Relaxed structures: P-4m2 InGaSb2(100) [zincblende (110)] on Pnma GeSe(100)

3 cells of InGaSb2(100) on 5 of GeSe(100), with [010] along [001]; the film is strained by +2.9% and −1.2% in the plane and +0.0% along its normal. The learned potential PET-MAD placed the film on the substrate, for up to three pairs of terminations. DFT then relaxed up to 6 Å on each side of the interface, with the rest of the substrate held and the rest of the film rigid, and the same atoms of each slab alone.

The strained slab of P-4m2 InGaSb2(100) [zincblende (110)] alone (15 Ga, 15 In and 30 Sb atoms), relaxed in r2SCAN+rVV10:
60
Lattice="0 4.5711 0 -18.9272 0 0 0 0 33.6" pbc="T T F"
Sb -14.547 0.471 6.546
Sb -8.239 0.47 6.546
Sb -1.929 0.471 6.546
In -13.096 2.756 7.259
In -6.788 2.756 7.259
In -0.478 2.756 7.258
Ga -15.75 0.472 8.923
Ga -9.441 0.472 8.923
Ga -3.132 0.472 8.923
Sb -17.211 2.758 8.964
Sb -10.902 2.757 8.964
Sb -4.593 2.757 8.964
Sb -14.316 0.472 11.191
Sb -8.006 0.472 11.191
Sb -1.697 0.472 11.191
In -12.649 2.758 11.192
In -6.34 2.758 11.191
In -0.031 2.758 11.191
Ga -15.798 0.471 13.412
Ga -9.489 0.471 13.412
Ga -3.18 0.471 13.412
Sb -17.245 2.756 13.414
Sb -10.936 2.756 13.414
Sb -4.627 2.756 13.414
Sb -14.308 0.471 15.634
Sb -7.999 0.471 15.634
Sb -1.69 0.471 15.634
In -12.653 2.755 15.637
In -6.344 2.755 15.637
In -0.035 2.755 15.637
Ga -15.798 0.471 17.856
Ga -9.489 0.471 17.856
Ga -3.18 0.471 17.856
Sb -17.245 2.756 17.858
Sb -10.936 2.756 17.858
Sb -4.627 2.756 17.858
Sb -14.308 0.471 20.078
Sb -7.999 0.471 20.078
Sb -1.69 0.471 20.078
In -12.653 2.755 20.081
In -6.344 2.755 20.081
In -0.035 2.755 20.081
Ga -15.798 0.471 22.3
Ga -9.489 0.471 22.3
Ga -3.18 0.471 22.3
Sb -17.245 2.756 22.302
Sb -10.936 2.756 22.302
Sb -4.627 2.756 22.302
Sb -14.255 0.47 24.473
Sb -7.946 0.47 24.473
Sb -1.637 0.47 24.473
In -18.886 2.757 24.626
In -12.577 2.757 24.626
In -6.268 2.757 24.626
Ga -16.23 0.468 26.221
Ga -9.921 0.468 26.221
Ga -3.612 0.468 26.221
Sb -17.399 2.752 27.054
Sb -11.09 2.752 27.054
Sb -4.781 2.752 27.054

The interface (15 Ga, 50 Ge, 15 In, 30 Sb and 50 Se atoms), relaxed in r2SCAN+rVV10:
160
Lattice="0 4.5711 0 -18.9272 0 0 0 0 61.44" pbc="T T F"
Ge -16.094 2.819 6.557
Ge -12.308 2.819 6.557
Ge -8.523 2.819 6.557
Ge -4.737 2.819 6.557
Ge -0.952 2.819 6.557
Se -17.984 4.536 6.769
Se -14.198 4.536 6.769
Se -10.413 4.536 6.769
Se -6.628 4.536 6.769
Se -2.842 4.536 6.769
Se -16.09 2.262 9.03
Se -12.305 2.262 9.03
Se -8.519 2.262 9.03
Se -4.734 2.262 9.03
Se -0.948 2.262 9.03
Ge -17.983 0.552 9.245
Ge -14.198 0.552 9.245
Ge -10.412 0.552 9.245
Ge -6.627 0.552 9.245
Ge -2.841 0.552 9.245
Ge -16.088 4.04 12.073
Ge -12.303 4.04 12.073
Ge -8.517 4.04 12.073
Ge -4.732 4.04 12.073
Ge -0.946 4.04 12.073
Se -17.981 2.337 12.341
Se -14.195 2.337 12.341
Se -10.41 2.337 12.341
Se -6.625 2.337 12.341
Se -2.839 2.337 12.341
Se -16.088 0.052 14.569
Se -12.303 0.052 14.569
Se -8.517 0.052 14.569
Se -4.732 0.052 14.569
Se -0.946 0.052 14.569
Ge -17.981 1.754 14.837
Ge -14.195 1.754 14.837
Ge -10.41 1.754 14.837
Ge -6.625 1.754 14.837
Ge -2.839 1.754 14.837
Ge -16.088 2.817 17.525
Ge -12.303 2.817 17.525
Ge -8.517 2.817 17.525
Ge -4.732 2.817 17.525
Ge -0.946 2.817 17.525
Se -17.981 4.519 17.793
Se -14.195 4.519 17.793
Se -10.41 4.519 17.793
Se -6.625 4.519 17.793
Se -2.839 4.519 17.793
Se -16.088 2.234 20.021
Se -12.303 2.234 20.021
Se -8.517 2.234 20.021
Se -4.732 2.234 20.021
Se -0.946 2.234 20.021
Ge -17.981 0.531 20.289
Ge -14.195 0.531 20.289
Ge -10.41 0.531 20.289
Ge -6.625 0.531 20.289
Ge -2.839 0.531 20.289
Ge -16.088 4.04 22.977
Ge -12.303 4.04 22.977
Ge -8.517 4.04 22.977
Ge -4.732 4.04 22.977
Ge -0.946 4.04 22.977
Se -17.981 2.337 23.245
Se -14.195 2.337 23.245
Se -10.41 2.337 23.245
Se -6.625 2.337 23.245
Se -2.839 2.337 23.245
Se -16.088 0.052 25.473
Se -12.303 0.052 25.473
Se -8.517 0.052 25.473
Se -4.732 0.052 25.473
Se -0.946 0.052 25.473
Ge -17.981 1.754 25.741
Ge -14.195 1.754 25.741
Ge -10.41 1.754 25.741
Ge -6.625 1.754 25.741
Ge -2.839 1.754 25.741
Ge -16.092 2.885 28.558
Ge -12.293 2.859 28.606
Ge -8.51 2.868 28.578
Ge -4.728 2.863 28.581
Ge -0.939 2.865 28.625
Se -10.405 0.008 28.693
Se -2.833 0.011 28.69
Se -17.984 0.026 28.787
Se -14.186 0.019 28.767
Se -6.616 0.015 28.82
Se -16.081 2.313 31.053
Se -12.29 2.305 31.133
Se -8.524 2.296 31.088
Se -4.71 2.304 31.089
Ge -10.41 0.545 31.211
Ge -14.194 0.588 31.241
Ge -2.836 0.558 31.189
Se -0.952 2.312 31.152
Ge -17.965 0.585 31.278
Ge -6.613 0.593 31.291
Sb -15.933 0.543 34.311
Sb -3.329 0.571 34.344
Sb -9.61 0.627 34.373
Ga -14.77 2.832 35.147
Ga -2.138 2.856 35.137
Ga -8.446 2.916 35.187
In -17.436 0.584 36.744
In -11.151 0.584 36.771
In -4.814 0.616 36.782
Sb -12.82 2.868 36.941
Sb -0.184 2.87 36.927
Sb -6.482 2.903 36.956
Sb -15.798 0.592 39.069
Sb -9.487 0.597 39.075
Sb -3.161 0.598 39.084
Ga -14.341 2.878 39.146
Ga -8.03 2.885 39.143
Ga -1.706 2.882 39.136
In -17.476 0.594 41.337
In -11.167 0.594 41.337
In -4.858 0.594 41.337
Sb -12.822 2.881 41.334
Sb -6.513 2.881 41.334
Sb -0.204 2.881 41.334
Sb -15.759 0.596 43.558
Sb -9.45 0.596 43.558
Sb -3.141 0.596 43.558
Ga -14.312 2.881 43.556
Ga -8.003 2.881 43.556
Ga -1.694 2.881 43.556
In -17.476 0.594 45.781
In -11.167 0.594 45.781
In -4.858 0.594 45.781
Sb -12.822 2.881 45.778
Sb -6.513 2.881 45.778
Sb -0.204 2.881 45.778
Sb -15.759 0.596 48.002
Sb -9.45 0.596 48.002
Sb -3.141 0.596 48.002
Ga -14.312 2.881 48
Ga -8.003 2.881 48
Ga -1.694 2.881 48
In -17.476 0.594 50.225
In -11.167 0.594 50.225
In -4.858 0.594 50.225
Sb -12.822 2.881 50.222
Sb -6.513 2.881 50.222
Sb -0.204 2.881 50.222
Sb -15.714 0.593 52.443
Sb -9.405 0.593 52.443
Sb -3.096 0.593 52.443
Ga -14.265 2.879 52.495
Ga -7.956 2.879 52.495
Ga -1.647 2.879 52.495
In -17.924 0.593 54.139
In -11.614 0.593 54.139
In -5.305 0.593 54.139
Sb -13.041 2.877 54.871
Sb -6.732 2.877 54.871
Sb -0.423 2.877 54.871

The strained slab of P-4m2 InGaSb2(100) [zincblende (110)] alone (15 Ga, 15 In and 30 Sb atoms), relaxed in r2SCAN+rVV10:
60
Lattice="0 4.5711 0 -18.9272 0 0 0 0 33.6" pbc="T T F"
Sb -15.948 0.591 6.538
Sb -9.639 0.592 6.541
Sb -3.329 0.591 6.539
Ga -14.786 2.878 7.384
Ga -8.477 2.878 7.386
Ga -2.167 2.878 7.385
In -17.455 0.595 8.952
In -11.147 0.595 8.954
In -4.837 0.595 8.953
Sb -12.817 2.881 9.141
Sb -6.508 2.88 9.141
Sb -0.199 2.88 9.141
Sb -15.804 0.595 11.27
Sb -9.495 0.595 11.271
Sb -3.187 0.595 11.27
Ga -14.347 2.88 11.331
Ga -8.039 2.879 11.332
Ga -1.729 2.88 11.331
In -17.489 0.593 13.527
In -11.179 0.593 13.527
In -4.87 0.593 13.527
Sb -12.834 2.88 13.524
Sb -6.525 2.88 13.524
Sb -0.216 2.88 13.524
Sb -15.771 0.595 15.748
Sb -9.462 0.595 15.748
Sb -3.153 0.595 15.748
Ga -14.325 2.88 15.746
Ga -8.015 2.88 15.746
Ga -1.706 2.88 15.746
In -17.489 0.593 17.971
In -11.179 0.593 17.971
In -4.87 0.593 17.971
Sb -12.834 2.88 17.968
Sb -6.525 2.88 17.968
Sb -0.216 2.88 17.968
Sb -15.771 0.595 20.192
Sb -9.462 0.595 20.192
Sb -3.153 0.595 20.192
Ga -14.325 2.88 20.191
Ga -8.015 2.88 20.191
Ga -1.706 2.88 20.191
In -17.489 0.593 22.415
In -11.179 0.593 22.415
In -4.87 0.593 22.415
Sb -12.834 2.88 22.412
Sb -6.525 2.88 22.412
Sb -0.216 2.88 22.412
Sb -15.726 0.592 24.634
Sb -9.417 0.592 24.634
Sb -3.108 0.592 24.634
Ga -14.277 2.878 24.685
Ga -7.968 2.878 24.685
Ga -1.659 2.878 24.685
In -17.936 0.592 26.329
In -11.627 0.592 26.329
In -5.317 0.592 26.329
Sb -13.053 2.876 27.062
Sb -6.744 2.876 27.062
Sb -0.435 2.876 27.062
